Relaxed structures: I41/amd Sn(110) on Fm-3m ScSb(100)

5 cells of Sn(110) on 4 of ScSb(100), with [1-10] along [011]; the film is strained by +4.3% and +0.6% in the plane and −1.4% along its normal. The learned potential PET-MAD placed the film on the substrate, for up to three pairs of terminations. DFT then relaxed up to 6 Å on each side of the interface, with the rest of the substrate held and the rest of the film rigid, and the same atoms of each slab alone.

The interface (Sb16Sc16Sn30), relaxed in r2SCAN+rVV10:
62
Lattice="-8.3039 0 0 -4.152 -8.3039 0 0 0 35.84" pbc="T T F"
Sb -8.304 -8.299 7.129
Sb -4.152 -8.299 7.129
Sb -8.304 -4.147 7.129
Sb -4.152 -4.147 7.129
Sc -10.383 -6.219 7.427
Sc -6.231 -6.219 7.427
Sc -6.231 -2.067 7.427
Sc -2.079 -2.067 7.427
Sc -8.303 -8.301 10.164
Sc -4.151 -8.301 10.164
Sc -8.303 -4.149 10.164
Sc -4.151 -4.149 10.164
Sb -10.38 -6.225 10.255
Sb -6.228 -6.225 10.255
Sb -6.228 -2.073 10.255
Sb -2.076 -2.073 10.255
Sb -8.302 -8.292 13.092
Sb -4.148 -4.155 13.093
Sb -8.303 -4.15 13.084
Sb -8.302 -0.012 13.102
Sc -10.386 -6.228 13.197
Sc -6.213 -6.224 13.18
Sc -6.215 -2.073 13.184
Sc -2.085 -2.076 13.192
Sc -8.32 -4.154 15.925
Sc -4.152 -0.011 15.944
Sc -4.178 -8.283 15.968
Sc -4.165 -4.139 15.956
Sb -10.382 -6.23 16.244
Sb -6.264 -6.21 16.163
Sb -6.27 -2.06 16.192
Sb -2.085 -2.084 16.209
Sn -4.327 -5.861 18.635
Sn -4.327 -2.482 18.626
Sn -8.432 -7.537 18.82
Sn -8.39 -4.099 18.883
Sn -8.452 -0.769 18.851
Sn -6.631 -6.042 20.646
Sn -10.694 -7.648 20.698
Sn -2.38 -4.428 20.689
Sn -6.582 -2.624 20.69
Sn -2.423 -1.163 20.698
Sn -4.645 -7.35 22.734
Sn -8.814 -5.645 22.722
Sn -4.65 -4.005 22.681
Sn -8.788 -2.391 22.742
Sn -4.675 -0.657 22.683
Sn -6.848 -7.87 24.741
Sn -11 -6.209 24.741
Sn -6.848 -4.548 24.741
Sn -2.696 -2.888 24.741
Sn -6.848 -1.227 24.741
Sn -8.925 -7.057 26.821
Sn -4.772 -5.396 26.821
Sn -8.925 -3.736 26.821
Sn -4.772 -2.075 26.821
Sn -0.621 -0.414 26.821
Sn -11.006 -7.87 28.767
Sn -6.854 -6.209 28.767
Sn -2.702 -4.548 28.767
Sn -6.854 -2.887 28.767
Sn -2.702 -1.226 28.767

The strained slab of I41/amd Sn(110) alone (Sn30), relaxed in r2SCAN+rVV10:
30
Lattice="-8.3039 0 0 -4.152 -8.3039 0 0 0 23.04" pbc="T T F"
Sn -8.365 -7.673 6.519
Sn -4.207 -6.015 6.521
Sn -8.358 -4.343 6.516
Sn -4.21 -2.675 6.513
Sn -8.365 -1.02 6.516
Sn -10.708 -7.743 8.381
Sn -6.559 -6.082 8.375
Sn -2.406 -4.414 8.369
Sn -6.557 -2.751 8.373
Sn -2.405 -1.094 8.379
Sn -4.577 -7.463 10.536
Sn -8.732 -5.8 10.532
Sn -4.58 -4.144 10.53
Sn -8.73 -2.486 10.534
Sn -4.576 -0.824 10.537
Sn -6.887 -7.706 12.504
Sn -11.039 -6.045 12.504
Sn -6.887 -4.385 12.504
Sn -2.735 -2.724 12.504
Sn -6.887 -1.063 12.504
Sn -8.963 -6.894 14.584
Sn -4.811 -5.233 14.584
Sn -8.963 -3.572 14.584
Sn -4.811 -1.911 14.584
Sn -0.659 -0.251 14.584
Sn -11.044 -7.706 16.53
Sn -6.892 -6.045 16.53
Sn -2.74 -4.384 16.53
Sn -6.892 -2.724 16.53
Sn -2.74 -1.063 16.53
